Relaxed structures: I4/mcm Pt3Ge(112) on Pnma MoO3(100)

2 cells of Pt3Ge(112) on 6 of MoO3(100), with [1-10] along [001]; the film is strained by +0.0% and −0.9% in the plane and +1.4% along its normal. The learned potential PET-MAD placed the film on the substrate, for up to three pairs of terminations. DFT then relaxed up to 6 Å on each side of the interface, with the rest of the substrate held and the rest of the film rigid, and the same atoms of each slab alone.

The interface (20 Ge, 36 Mo, 108 O and 60 Pt atoms), relaxed in r2SCAN+rVV10:
224
Lattice="0 7.8029 0 -11.0606 0 0 0 0 50.4" pbc="T T F"
O -10.141 0.112 7.604
O -6.455 0.112 7.604
O -2.768 0.112 7.604
O -10.141 4.014 7.604
O -6.455 4.014 7.604
O -2.768 4.014 7.604
Mo -10.141 0.282 9.261
Mo -6.454 0.282 9.261
Mo -2.768 0.282 9.261
Mo -10.141 4.184 9.261
Mo -6.454 4.184 9.261
Mo -2.768 4.184 9.261
O -10.143 2.015 9.477
O -6.456 2.015 9.477
O -2.769 2.015 9.477
O -10.143 5.917 9.477
O -6.456 5.917 9.477
O -2.769 5.917 9.477
O -8.299 3.886 9.802
O -4.612 3.886 9.802
O -0.925 3.886 9.802
O -8.299 7.787 9.802
O -4.612 7.787 9.802
O -0.925 7.787 9.802
O -10.143 0.001 11.639
O -6.456 0.001 11.639
O -2.77 0.001 11.639
O -10.143 3.903 11.639
O -6.456 3.903 11.639
O -2.77 3.903 11.639
O -8.3 1.88 11.938
O -4.614 1.88 11.938
O -0.927 1.88 11.938
O -8.3 5.781 11.938
O -4.614 5.781 11.938
O -0.927 5.781 11.938
Mo -8.297 3.609 12.166
Mo -4.61 3.609 12.166
Mo -0.923 3.609 12.166
Mo -8.297 7.51 12.166
Mo -4.61 7.51 12.166
Mo -0.923 7.51 12.166
O -8.296 3.767 13.831
O -4.609 3.767 13.831
O -0.922 3.767 13.831
O -8.296 7.669 13.831
O -4.609 7.669 13.831
O -0.922 7.669 13.831
O -10.139 1.817 14.426
O -6.452 1.817 14.426
O -2.765 1.817 14.426
O -10.139 5.718 14.426
O -6.452 5.718 14.426
O -2.765 5.718 14.426
Mo -10.139 1.651 16.092
Mo -6.452 1.651 16.092
Mo -2.765 1.651 16.092
Mo -10.139 5.553 16.092
Mo -6.452 5.553 16.092
Mo -2.765 5.553 16.092
O -10.139 3.819 16.314
O -6.452 3.819 16.314
O -2.765 3.819 16.314
O -10.139 7.721 16.314
O -6.452 7.721 16.314
O -2.765 7.721 16.314
O -8.296 1.95 16.622
O -4.609 1.95 16.622
O -0.922 1.95 16.622
O -8.296 5.852 16.622
O -4.609 5.852 16.622
O -0.922 5.852 16.622
O -10.139 1.951 18.443
O -6.452 1.951 18.443
O -2.765 1.951 18.443
O -10.139 5.853 18.443
O -6.452 5.853 18.443
O -2.765 5.853 18.443
O -8.296 0.082 18.751
O -4.609 0.082 18.751
O -0.922 0.082 18.751
O -8.296 3.984 18.751
O -4.609 3.984 18.751
O -0.922 3.984 18.751
Mo -8.296 2.25 18.973
Mo -4.609 2.25 18.973
Mo -0.922 2.25 18.973
Mo -8.296 6.152 18.973
Mo -4.609 6.152 18.973
Mo -0.922 6.152 18.973
O -8.296 2.085 20.639
O -4.609 2.085 20.639
O -0.922 2.085 20.639
O -8.296 5.986 20.639
O -4.609 5.986 20.639
O -0.922 5.986 20.639
O -10.139 0.134 21.234
O -6.452 0.134 21.234
O -2.765 0.134 21.234
O -10.139 4.035 21.234
O -6.452 4.035 21.234
O -2.765 4.035 21.234
Mo -10.146 0.301 22.898
Mo -6.454 0.296 22.9
Mo -2.779 0.301 22.897
Mo -10.142 4.209 22.893
Mo -6.454 4.195 22.894
Mo -2.777 4.209 22.895
O -10.141 2.038 23.097
O -6.442 2.036 23.117
O -2.799 2.037 23.101
O -10.141 5.941 23.103
O -6.448 5.928 23.114
O -2.791 5.94 23.113
O -8.293 0.02 23.428
O -0.944 0.035 23.439
O -0.935 3.93 23.422
O -4.615 0.004 23.484
O -8.284 3.924 23.464
O -4.627 3.919 23.49
O -10.157 3.865 25.124
O -2.772 3.856 25.138
O -10.141 7.765 25.241
O -6.446 3.874 25.323
O -6.444 7.768 25.261
O -2.815 7.779 25.321
O -8.283 1.883 25.552
O -0.935 1.907 25.599
O -8.292 5.788 25.625
O -0.942 5.811 25.578
O -4.638 1.858 25.658
Mo -4.585 3.633 25.718
Mo -8.328 3.654 25.688
Mo -0.927 3.701 25.678
O -4.619 5.809 25.693
Mo -8.313 7.565 25.8
Mo -4.636 7.564 25.847
Mo -0.932 7.602 25.808
O -8.639 3.783 27.379
O -4.287 3.812 27.409
O -0.92 3.893 27.397
O -8.331 7.744 27.475
O -0.878 7.717 27.486
O -4.732 7.683 27.616
Pt -0.857 4.83 29.193
Pt -9.095 4.245 29.293
Pt -3.714 4.264 29.315
Pt -6.362 4.945 29.337
Ge -4.88 6.836 29.45
Ge -10.545 6.609 30.042
Pt -2.619 6.647 30.215
Pt -8.169 6.682 30.229
Ge -10.408 2.549 30.421
Ge -4.886 2.514 30.476
Pt -7.283 2.662 30.512
Pt -1.772 2.729 30.583
Pt -6.082 0.3 31.239
Pt -0.664 0.375 31.513
Pt -9.028 0.948 31.729
Pt -3.46 0.922 31.705
Pt -0.714 5.26 31.841
Pt -9.045 4.671 31.867
Pt -3.479 4.671 31.879
Pt -6.303 5.261 31.96
Pt -10.795 2.839 32.932
Ge -7.691 2.849 32.962
Pt -5.244 2.847 32.952
Ge -2.19 2.815 33.022
Ge -7.519 6.965 33.159
Pt -4.455 6.761 33.344
Ge -2.001 6.821 33.25
Pt -9.954 6.752 33.4
Pt -6.242 0.784 34.509
Pt -0.712 0.784 34.52
Pt -3.472 1.338 34.559
Pt -8.976 1.371 34.551
Pt -8.935 4.34 34.608
Pt -3.406 4.346 34.624
Pt -6.188 4.907 34.643
Pt -0.667 4.906 34.593
Pt -8.063 6.743 35.762
Pt -2.533 6.743 35.762
Ge -10.497 6.743 35.854
Ge -4.966 6.743 35.854
Ge -10.241 2.842 36.105
Ge -4.711 2.842 36.105
Pt -7.145 2.841 36.194
Pt -1.615 2.841 36.194
Pt -6.251 0.427 37.392
Pt -0.721 0.427 37.392
Pt -9.015 1.008 37.393
Pt -3.485 1.008 37.393
Pt -9.018 4.676 37.394
Pt -3.488 4.676 37.394
Pt -6.255 5.255 37.392
Pt -0.725 5.255 37.392
Pt -10.865 2.82 38.585
Pt -5.335 2.82 38.585
Ge -7.781 2.752 38.683
Ge -2.251 2.752 38.683
Pt -9.882 6.75 39.099
Pt -4.352 6.75 39.099
Ge -7.453 6.864 39.073
Ge -1.922 6.864 39.073
Pt -6.308 4.921 40.044
Pt -0.778 4.921 40.044
Pt -9.056 4.287 40.099
Pt -3.526 4.287 40.099
Pt -6.115 0.855 40.327
Pt -0.585 0.855 40.327
Pt -8.945 1.432 40.547
Pt -3.415 1.432 40.547
Pt -7.806 6.96 41.58
Pt -2.276 6.96 41.58
Ge -10.225 7.07 41.611
Ge -4.695 7.07 41.611
Pt -7.021 2.912 41.805
Pt -1.491 2.912 41.805
Ge -10.191 3 42.021
Ge -4.661 3 42.021
Pt -5.937 5.305 42.644
Pt -0.407 5.305 42.644
Pt -8.742 4.777 42.741
Pt -3.211 4.777 42.741

The strained slab of I4/mcm Pt3Ge(112) alone (20 Ge and 60 Pt atoms), relaxed in r2SCAN+rVV10:
80
Lattice="0 7.8029 0 -11.0606 0 0 0 0 26.88" pbc="T T F"
Pt -9.365 4.187 6.825
Pt -3.834 4.188 6.826
Pt -6.648 4.65 6.789
Pt -1.118 4.65 6.79
Pt -7.627 2.279 7.485
Pt -2.098 2.277 7.484
Ge -10.717 6.478 7.46
Ge -5.185 6.478 7.458
Pt -8.347 6.606 7.561
Pt -2.817 6.609 7.561
Ge -10.795 2.508 7.797
Ge -5.263 2.508 7.796
Pt -6.466 0.249 8.871
Pt -0.935 0.249 8.875
Pt -9.323 0.876 9.006
Pt -3.792 0.877 9.009
Pt -9.028 4.694 9.438
Pt -3.498 4.696 9.437
Pt -6.286 5.231 9.381
Pt -0.756 5.23 9.382
Ge -7.849 2.664 10.059
Ge -2.318 2.666 10.059
Pt -10.95 2.835 10.3
Pt -5.42 2.836 10.299
Ge -7.646 6.761 10.728
Ge -2.117 6.761 10.728
Pt -10.09 6.808 10.846
Pt -4.561 6.808 10.847
Pt -6.373 0.792 11.933
Pt -0.843 0.791 11.933
Pt -9.086 1.404 11.896
Pt -3.555 1.404 11.896
Pt -9.047 4.301 12.08
Pt -3.517 4.3 12.08
Pt -6.285 4.862 12.074
Pt -0.754 4.863 12.074
Pt -8.19 6.716 13.189
Pt -2.66 6.716 13.189
Ge -10.623 6.716 13.28
Ge -5.093 6.716 13.28
Ge -10.368 2.815 13.532
Ge -4.838 2.815 13.532
Pt -7.272 2.814 13.621
Pt -1.742 2.814 13.621
Pt -6.378 0.4 14.819
Pt -0.847 0.4 14.819
Pt -9.142 0.981 14.82
Pt -3.612 0.981 14.82
Pt -9.145 4.649 14.821
Pt -3.615 4.649 14.821
Pt -6.381 5.228 14.819
Pt -0.851 5.228 14.819
Pt -10.992 2.793 16.012
Pt -5.461 2.793 16.012
Ge -7.908 2.724 16.11
Ge -2.377 2.724 16.11
Pt -10.009 6.723 16.526
Pt -4.479 6.723 16.526
Ge -7.579 6.837 16.5
Ge -2.049 6.837 16.5
Pt -9.182 4.26 17.526
Pt -3.652 4.26 17.526
Pt -6.435 4.894 17.471
Pt -0.905 4.894 17.471
Pt -6.242 0.828 17.754
Pt -0.712 0.828 17.754
Pt -9.072 1.405 17.974
Pt -3.542 1.405 17.974
Pt -7.933 6.933 19.006
Pt -2.402 6.933 19.006
Ge -10.352 7.043 19.038
Ge -4.822 7.043 19.038
Pt -7.148 2.885 19.232
Pt -1.617 2.885 19.232
Ge -10.318 2.973 19.448
Ge -4.788 2.973 19.448
Pt -6.064 5.278 20.071
Pt -0.533 5.278 20.071
Pt -8.868 4.75 20.168
Pt -3.338 4.75 20.168

The interface (20 Ge, 36 Mo, 108 O and 60 Pt atoms), relaxed in r2SCAN+rVV10:
224
Lattice="0 7.8029 0 -11.0606 0 0 0 0 50.4" pbc="T T F"
O -10.141 0.112 7.585
O -6.455 0.112 7.585
O -2.768 0.112 7.585
O -10.141 4.014 7.585
O -6.455 4.014 7.585
O -2.768 4.014 7.585
Mo -10.141 0.282 9.241
Mo -6.454 0.282 9.241
Mo -2.768 0.282 9.241
Mo -10.141 4.184 9.241
Mo -6.454 4.184 9.241
Mo -2.768 4.184 9.241
O -10.143 2.015 9.458
O -6.456 2.015 9.458
O -2.769 2.015 9.458
O -10.143 5.917 9.458
O -6.456 5.917 9.458
O -2.769 5.917 9.458
O -8.299 3.886 9.782
O -4.612 3.886 9.782
O -0.925 3.886 9.782
O -8.299 7.787 9.782
O -4.612 7.787 9.782
O -0.925 7.787 9.782
O -10.143 0.001 11.619
O -6.456 0.001 11.619
O -2.77 0.001 11.619
O -10.143 3.903 11.619
O -6.456 3.903 11.619
O -2.77 3.903 11.619
O -8.3 1.88 11.919
O -4.614 1.88 11.919
O -0.927 1.88 11.919
O -8.3 5.781 11.919
O -4.614 5.781 11.919
O -0.927 5.781 11.919
Mo -8.297 3.609 12.147
Mo -4.61 3.609 12.147
Mo -0.923 3.609 12.147
Mo -8.297 7.51 12.147
Mo -4.61 7.51 12.147
Mo -0.923 7.51 12.147
O -8.296 3.767 13.812
O -4.609 3.767 13.812
O -0.922 3.767 13.812
O -8.296 7.669 13.812
O -4.609 7.669 13.812
O -0.922 7.669 13.812
O -10.139 1.817 14.406
O -6.452 1.817 14.406
O -2.765 1.817 14.406
O -10.139 5.718 14.406
O -6.452 5.718 14.406
O -2.765 5.718 14.406
Mo -10.139 1.651 16.073
Mo -6.452 1.651 16.073
Mo -2.765 1.651 16.073
Mo -10.139 5.553 16.073
Mo -6.452 5.553 16.073
Mo -2.765 5.553 16.073
O -10.139 3.819 16.295
O -6.452 3.819 16.295
O -2.765 3.819 16.295
O -10.139 7.721 16.295
O -6.452 7.721 16.295
O -2.765 7.721 16.295
O -8.296 1.95 16.603
O -4.609 1.95 16.603
O -0.922 1.95 16.603
O -8.296 5.852 16.603
O -4.609 5.852 16.603
O -0.922 5.852 16.603
O -10.139 1.951 18.424
O -6.452 1.951 18.424
O -2.765 1.951 18.424
O -10.139 5.853 18.424
O -6.452 5.853 18.424
O -2.765 5.853 18.424
O -8.296 0.082 18.732
O -4.609 0.082 18.732
O -0.922 0.082 18.732
O -8.296 3.984 18.732
O -4.609 3.984 18.732
O -0.922 3.984 18.732
Mo -8.296 2.25 18.954
Mo -4.609 2.25 18.954
Mo -0.922 2.25 18.954
Mo -8.296 6.152 18.954
Mo -4.609 6.152 18.954
Mo -0.922 6.152 18.954
O -8.296 2.085 20.62
O -4.609 2.085 20.62
O -0.922 2.085 20.62
O -8.296 5.986 20.62
O -4.609 5.986 20.62
O -0.922 5.986 20.62
O -10.139 0.134 21.215
O -6.452 0.134 21.215
O -2.765 0.134 21.215
O -10.139 4.035 21.215
O -6.452 4.035 21.215
O -2.765 4.035 21.215
Mo -10.123 0.304 22.875
Mo -6.458 0.301 22.874
Mo -2.748 0.293 22.875
Mo -10.156 4.198 22.878
Mo -6.456 4.199 22.879
Mo -2.768 4.205 22.879
O -10.16 2.042 23.093
O -6.433 2.039 23.084
O -2.758 2.03 23.087
O -10.156 5.938 23.087
O -6.46 5.941 23.082
O -2.744 5.949 23.093
O -8.292 0.048 23.375
O -4.608 3.952 23.396
O -4.584 0.011 23.471
O -0.922 0.025 23.493
O -8.32 3.929 23.466
O -0.924 3.927 23.459
O -10.121 7.781 25.146
O -6.433 7.777 25.146
O -6.435 3.877 25.204
O -2.786 3.889 25.192
O -10.199 3.879 25.337
O -2.744 7.8 25.276
O -4.586 1.88 25.535
O -8.296 1.93 25.574
O -0.956 1.894 25.646
O -8.295 5.811 25.579
O -4.579 5.804 25.627
Mo -4.597 7.557 25.632
Mo -8.315 3.743 25.737
O -0.951 5.818 25.665
Mo -0.857 7.575 25.693
Mo -4.633 3.632 25.768
Mo -0.981 3.66 25.81
Mo -8.267 7.633 25.754
O -4.798 0.005 27.387
O -4.662 3.757 27.447
O -8.262 7.748 27.428
O -0.499 7.768 27.433
O -8.194 3.837 27.463
O -1.2 3.816 27.51
Ge -10.668 7.757 29.09
Ge -4.914 7.754 29.208
Pt -7.515 3.854 29.343
Pt -2.151 3.854 29.532
Pt -6.6 1.437 30.263
Pt -1.107 1.45 30.332
Pt -3.845 1.821 30.349
Pt -6.601 6.271 30.262
Pt -1.107 6.259 30.329
Pt -9.384 1.74 30.366
Pt -3.848 5.881 30.351
Pt -9.385 5.966 30.366
Pt -0.09 3.854 31.283
Pt -5.98 3.854 31.439
Ge -8.472 3.855 31.529
Ge -8.107 7.755 31.65
Ge -2.597 7.755 31.653
Ge -2.566 3.859 31.854
Pt -5.07 7.757 32.04
Pt -10.655 7.757 32.119
Pt -6.879 1.779 33.144
Pt -1.367 1.867 33.128
Pt -9.621 2.377 33.145
Pt -4.154 2.417 33.104
Pt -9.62 5.335 33.144
Pt -4.154 5.297 33.106
Pt -1.366 5.845 33.125
Pt -6.878 5.934 33.142
Pt -3.178 7.757 34.214
Pt -8.697 7.757 34.257
Ge -5.612 7.759 34.501
Ge -10.946 3.856 34.629
Ge -5.434 3.855 34.64
Ge -0.062 7.76 34.553
Pt -7.854 3.856 34.753
Pt -2.324 3.856 34.753
Pt -6.964 1.442 35.951
Pt -1.434 1.442 35.951
Pt -9.728 2.021 35.953
Pt -4.197 2.021 35.953
Pt -9.725 5.689 35.952
Pt -4.194 5.689 35.952
Pt -6.96 6.27 35.951
Pt -1.43 6.27 35.951
Ge -8.502 3.855 37.242
Pt -6.069 3.855 37.15
Ge -2.972 3.855 37.242
Pt -0.538 3.855 37.15
Ge -8.246 7.757 37.494
Ge -2.716 7.757 37.494
Pt -10.665 7.757 37.645
Pt -5.135 7.757 37.645
Pt -6.937 1.772 38.811
Pt -1.407 1.772 38.811
Pt -9.686 2.403 38.845
Pt -4.156 2.403 38.845
Pt -9.688 5.31 38.843
Pt -4.157 5.31 38.843
Pt -6.942 5.94 38.813
Pt -1.412 5.94 38.813
Ge -5.964 3.856 39.828
Ge -0.433 3.856 39.828
Pt -8.758 7.759 39.89
Pt -3.228 7.759 39.89
Ge -5.699 7.755 40.302
Ge -0.169 7.755 40.302
Pt -8.266 3.857 40.766
Pt -2.736 3.857 40.766
Pt -7.151 1.47 41.646
Pt -1.621 1.47 41.646
Pt -9.922 1.761 41.622
Pt -4.392 1.761 41.622
Pt -9.921 5.952 41.621
Pt -4.39 5.952 41.621
Pt -7.151 6.243 41.65
Pt -1.621 6.243 41.65
Pt -5.872 3.856 42.173
Pt -0.342 3.856 42.173
Ge -8.749 7.76 42.801
Ge -3.219 7.76 42.801

The strained slab of I4/mcm Pt3Ge(112) alone (20 Ge and 60 Pt atoms), relaxed in r2SCAN+rVV10:
80
Lattice="0 7.8029 0 -11.0606 0 0 0 0 26.88" pbc="T T F"
Ge -10.722 7.763 6.647
Ge -5.193 7.763 6.647
Pt -8.048 3.861 7.248
Pt -2.519 3.861 7.247
Pt -6.804 1.473 7.774
Pt -1.274 1.473 7.773
Pt -9.554 1.776 7.806
Pt -4.023 1.774 7.806
Pt -9.553 5.947 7.806
Pt -4.023 5.949 7.806
Pt -6.804 6.25 7.774
Pt -1.274 6.25 7.773
Pt -5.673 3.861 8.596
Pt -0.144 3.861 8.599
Ge -8.259 7.762 9.119
Ge -2.728 7.763 9.119
Ge -7.956 3.86 9.587
Ge -2.429 3.86 9.587
Pt -10.738 7.762 9.585
Pt -5.208 7.762 9.586
Pt -9.748 2.404 10.541
Pt -4.218 2.403 10.541
Pt -9.746 5.318 10.54
Pt -4.216 5.318 10.54
Pt -6.956 1.807 10.587
Pt -1.425 1.808 10.586
Pt -6.954 5.912 10.587
Pt -1.423 5.911 10.586
Pt -8.722 7.761 11.714
Pt -3.191 7.761 11.713
Ge -10.968 3.861 12.117
Ge -5.438 3.861 12.117
Ge -5.578 7.763 12.067
Ge -0.049 7.763 12.066
Pt -7.886 3.86 12.22
Pt -2.356 3.86 12.22
Pt -6.996 1.446 13.418
Pt -1.465 1.446 13.418
Pt -9.759 2.025 13.42
Pt -4.229 2.025 13.42
Pt -9.756 5.693 13.419
Pt -4.226 5.693 13.419
Pt -6.992 6.274 13.418
Pt -1.461 6.274 13.418
Pt -6.1 3.859 14.617
Pt -0.57 3.859 14.617
Ge -8.534 3.859 14.709
Ge -3.003 3.859 14.709
Ge -8.278 7.76 14.961
Ge -2.748 7.76 14.961
Pt -10.697 7.76 15.112
Pt -5.166 7.76 15.112
Pt -6.969 1.776 16.278
Pt -1.439 1.776 16.278
Pt -9.718 2.407 16.312
Pt -4.188 2.407 16.312
Pt -9.72 5.313 16.31
Pt -4.189 5.313 16.31
Pt -6.974 5.944 16.28
Pt -1.443 5.944 16.28
Ge -5.995 3.86 17.295
Ge -0.465 3.86 17.295
Pt -8.79 7.763 17.357
Pt -3.26 7.763 17.357
Ge -5.731 7.759 17.769
Ge -0.201 7.759 17.769
Pt -8.298 3.861 18.233
Pt -2.768 3.861 18.233
Pt -7.183 1.474 19.112
Pt -1.652 1.474 19.112
Pt -9.954 1.765 19.089
Pt -4.424 1.765 19.089
Pt -9.952 5.956 19.088
Pt -4.422 5.956 19.088
Pt -7.183 6.247 19.117
Pt -1.653 6.247 19.117
Pt -5.904 3.86 19.639
Pt -0.374 3.86 19.639
Ge -8.781 7.764 20.268
Ge -3.251 7.764 20.268

The interface (20 Ge, 36 Mo, 108 O and 60 Pt atoms), relaxed in r2SCAN+rVV10:
224
Lattice="0 7.8029 0 -11.0606 0 0 0 0 50.4" pbc="T T F"
O -10.141 0.112 7.682
O -6.455 0.112 7.682
O -2.768 0.112 7.682
O -10.141 4.014 7.682
O -6.455 4.014 7.682
O -2.768 4.014 7.682
Mo -10.141 0.282 9.339
Mo -6.454 0.282 9.339
Mo -2.768 0.282 9.339
Mo -10.141 4.184 9.339
Mo -6.454 4.184 9.339
Mo -2.768 4.184 9.339
O -10.143 2.015 9.555
O -6.456 2.015 9.555
O -2.769 2.015 9.555
O -10.143 5.917 9.555
O -6.456 5.917 9.555
O -2.769 5.917 9.555
O -8.299 3.886 9.88
O -4.612 3.886 9.88
O -0.925 3.886 9.88
O -8.299 7.787 9.88
O -4.612 7.787 9.88
O -0.925 7.787 9.88
O -10.143 0.001 11.717
O -6.456 0.001 11.717
O -2.77 0.001 11.717
O -10.143 3.903 11.717
O -6.456 3.903 11.717
O -2.77 3.903 11.717
O -8.3 1.88 12.016
O -4.614 1.88 12.016
O -0.927 1.88 12.016
O -8.3 5.781 12.016
O -4.614 5.781 12.016
O -0.927 5.781 12.016
Mo -8.297 3.609 12.244
Mo -4.61 3.609 12.244
Mo -0.923 3.609 12.244
Mo -8.297 7.51 12.244
Mo -4.61 7.51 12.244
Mo -0.923 7.51 12.244
O -8.296 3.767 13.909
O -4.609 3.767 13.909
O -0.922 3.767 13.909
O -8.296 7.669 13.909
O -4.609 7.669 13.909
O -0.922 7.669 13.909
O -10.139 1.817 14.504
O -6.452 1.817 14.504
O -2.765 1.817 14.504
O -10.139 5.718 14.504
O -6.452 5.718 14.504
O -2.765 5.718 14.504
Mo -10.139 1.651 16.17
Mo -6.452 1.651 16.17
Mo -2.765 1.651 16.17
Mo -10.139 5.553 16.17
Mo -6.452 5.553 16.17
Mo -2.765 5.553 16.17
O -10.139 3.819 16.392
O -6.452 3.819 16.392
O -2.765 3.819 16.392
O -10.139 7.721 16.392
O -6.452 7.721 16.392
O -2.765 7.721 16.392
O -8.296 1.95 16.7
O -4.609 1.95 16.7
O -0.922 1.95 16.7
O -8.296 5.852 16.7
O -4.609 5.852 16.7
O -0.922 5.852 16.7
O -10.139 1.951 18.521
O -6.452 1.951 18.521
O -2.765 1.951 18.521
O -10.139 5.853 18.521
O -6.452 5.853 18.521
O -2.765 5.853 18.521
O -8.296 0.082 18.829
O -4.609 0.082 18.829
O -0.922 0.082 18.829
O -8.296 3.984 18.829
O -4.609 3.984 18.829
O -0.922 3.984 18.829
Mo -8.296 2.25 19.051
Mo -4.609 2.25 19.051
Mo -0.922 2.25 19.051
Mo -8.296 6.152 19.051
Mo -4.609 6.152 19.051
Mo -0.922 6.152 19.051
O -8.296 2.085 20.717
O -4.609 2.085 20.717
O -0.922 2.085 20.717
O -8.296 5.986 20.717
O -4.609 5.986 20.717
O -0.922 5.986 20.717
O -10.139 0.134 21.312
O -6.452 0.134 21.312
O -2.765 0.134 21.312
O -10.139 4.035 21.312
O -6.452 4.035 21.312
O -2.765 4.035 21.312
Mo -10.138 0.298 22.975
Mo -6.448 0.281 22.971
Mo -2.768 0.281 22.971
Mo -10.139 4.201 22.977
Mo -6.447 4.183 22.973
Mo -2.77 4.182 22.973
O -10.134 2.043 23.192
O -6.498 2.037 23.182
O -2.723 2.038 23.182
O -10.14 5.948 23.191
O -6.489 5.941 23.182
O -2.727 5.94 23.181
O -4.61 0.07 23.509
O -4.609 3.975 23.479
O -8.32 0.045 23.61
O -0.894 0.05 23.601
O -8.324 3.948 23.611
O -0.893 3.946 23.61
O -6.457 0.007 25.277
O -2.757 0.009 25.263
O -6.463 3.915 25.291
O -2.753 3.914 25.296
O -10.139 0.018 25.407
O -10.14 3.921 25.426
O -8.315 1.94 25.725
O -4.609 1.944 25.673
O -0.903 1.94 25.734
O -8.316 5.843 25.74
O -0.904 5.84 25.72
O -4.607 5.856 25.676
Mo -4.608 0.123 25.825
Mo -8.268 3.696 25.82
Mo -0.951 3.697 25.818
Mo -8.27 7.601 25.787
Mo -0.951 7.596 25.785
Mo -4.612 4.031 25.877
O -8.011 0.026 27.538
O -1.194 0.006 27.528
O -4.629 3.886 27.547
O -4.568 7.784 27.544
O -8.006 3.899 27.567
O -1.183 3.917 27.571
Ge -7.34 3.855 29.366
Ge -1.759 3.853 29.394
Ge -7.612 7.756 29.375
Ge -1.601 7.756 29.379
Pt -4.115 7.76 29.539
Pt -10.074 7.759 29.881
Pt -6.32 1.792 30.41
Pt -6.318 5.912 30.406
Pt -9.013 2.385 30.539
Pt -3.513 2.417 30.548
Pt -9.013 5.329 30.538
Pt -3.507 5.297 30.536
Pt -0.767 1.93 30.568
Pt -0.761 5.776 30.56
Ge -5.118 7.761 31.839
Pt -2.682 7.755 31.842
Pt -7.999 7.752 31.898
Ge -10.336 3.859 32.011
Ge -4.801 3.863 32.043
Pt -7.21 3.856 32.204
Pt -1.722 3.858 32.241
Ge -10.382 7.765 32.289
Pt -6.29 1.473 33.427
Pt -0.853 1.461 33.43
Pt -9.099 2.059 33.432
Pt -3.577 2.065 33.431
Pt -3.573 5.648 33.433
Pt -9.097 5.652 33.434
Pt -6.283 6.241 33.427
Pt -0.846 6.257 33.428
Pt -10.931 3.857 34.604
Pt -5.411 3.856 34.64
Ge -7.834 3.855 34.723
Ge -2.304 3.855 34.723
Ge -7.579 7.756 34.975
Ge -2.048 7.756 34.975
Pt -10.013 7.758 35.063
Pt -4.483 7.758 35.063
Pt -6.353 1.787 36.263
Pt -0.823 1.787 36.263
Pt -9.119 2.368 36.261
Pt -3.588 2.368 36.261
Pt -9.122 5.343 36.261
Pt -3.592 5.343 36.261
Pt -6.356 5.922 36.264
Pt -0.826 5.922 36.264
Ge -10.639 7.751 37.524
Pt -8.227 7.756 37.461
Ge -5.109 7.751 37.524
Pt -2.697 7.756 37.461
Ge -10.382 3.853 37.817
Ge -4.851 3.853 37.817
Pt -7.279 3.856 37.914
Pt -1.749 3.856 37.914
Pt -6.35 1.448 39.012
Pt -0.82 1.448 39.012
Pt -6.357 6.263 39.018
Pt -0.827 6.263 39.018
Pt -9.131 2.083 39.113
Pt -3.601 2.083 39.113
Pt -9.136 5.628 39.11
Pt -3.605 5.628 39.11
Pt -5.573 3.855 40.27
Pt -0.043 3.855 40.27
Ge -7.927 7.76 40.327
Ge -2.396 7.76 40.327
Pt -10.373 7.758 40.819
Pt -4.843 7.758 40.819
Ge -7.934 3.855 40.954
Ge -2.404 3.855 40.954
Pt -6.762 1.78 41.725
Pt -1.232 1.78 41.725
Pt -6.76 5.928 41.732
Pt -1.229 5.928 41.732
Pt -9.565 2.315 41.876
Pt -4.034 2.315 41.876
Pt -9.566 5.397 41.876
Pt -4.036 5.397 41.876
Pt -8.465 7.757 42.7
Pt -2.935 7.757 42.7

The strained slab of I4/mcm Pt3Ge(112) alone (20 Ge and 60 Pt atoms), relaxed in r2SCAN+rVV10:
80
Lattice="0 7.8029 0 -11.0606 0 0 0 0 26.88" pbc="T T F"
Ge -7.577 7.745 6.785
Ge -2.048 7.745 6.785
Ge -7.415 3.843 6.874
Ge -1.884 3.843 6.874
Pt -10.084 7.744 7.053
Pt -4.555 7.744 7.054
Pt -6.355 1.813 7.869
Pt -0.825 1.813 7.869
Pt -9.115 2.331 7.943
Pt -3.584 2.331 7.943
Pt -9.116 5.354 7.943
Pt -3.586 5.354 7.943
Pt -6.356 5.873 7.871
Pt -0.826 5.874 7.87
Pt -8.115 7.744 9.272
Pt -2.584 7.744 9.271
Ge -10.375 3.841 9.422
Ge -4.845 3.841 9.422
Pt -7.274 3.841 9.537
Pt -1.744 3.841 9.536
Ge -10.533 7.739 9.46
Ge -5.001 7.739 9.461
Pt -6.372 1.469 10.807
Pt -0.841 1.469 10.807
Pt -9.135 2.054 10.816
Pt -3.604 2.054 10.816
Pt -9.137 5.63 10.816
Pt -3.607 5.63 10.815
Pt -6.375 6.212 10.81
Pt -0.845 6.212 10.809
Pt -10.989 3.841 11.992
Pt -5.458 3.841 11.992
Ge -7.878 3.842 12.1
Ge -2.348 3.842 12.1
Pt -10.057 7.744 12.44
Ge -7.623 7.743 12.352
Pt -4.527 7.744 12.44
Ge -2.093 7.743 12.352
Pt -6.397 1.774 13.639
Pt -0.867 1.774 13.639
Pt -9.163 2.355 13.638
Pt -3.633 2.355 13.638
Pt -9.167 5.33 13.638
Pt -3.636 5.33 13.638
Pt -6.4 5.909 13.64
Pt -0.87 5.909 13.64
Pt -8.271 7.743 14.838
Pt -2.741 7.743 14.838
Ge -10.683 7.737 14.901
Ge -5.153 7.737 14.901
Ge -10.426 3.84 15.194
Ge -4.896 3.84 15.194
Pt -7.324 3.843 15.291
Pt -1.793 3.843 15.291
Pt -6.395 1.435 16.389
Pt -0.864 1.435 16.389
Pt -6.401 6.25 16.395
Pt -0.871 6.25 16.395
Pt -9.176 2.07 16.489
Pt -3.645 2.07 16.489
Pt -9.18 5.614 16.486
Pt -3.649 5.614 16.486
Pt -5.617 3.842 17.646
Pt -0.087 3.842 17.646
Ge -7.971 7.746 17.704
Ge -2.441 7.746 17.704
Pt -10.417 7.744 18.196
Pt -4.887 7.744 18.196
Ge -7.979 3.841 18.33
Ge -2.448 3.841 18.33
Pt -6.806 1.767 19.102
Pt -1.276 1.767 19.102
Pt -6.804 5.915 19.108
Pt -1.274 5.915 19.108
Pt -9.609 2.301 19.253
Pt -4.079 2.301 19.253
Pt -9.61 5.383 19.253
Pt -4.08 5.383 19.253
Pt -8.51 7.744 20.076
Pt -2.979 7.744 20.076
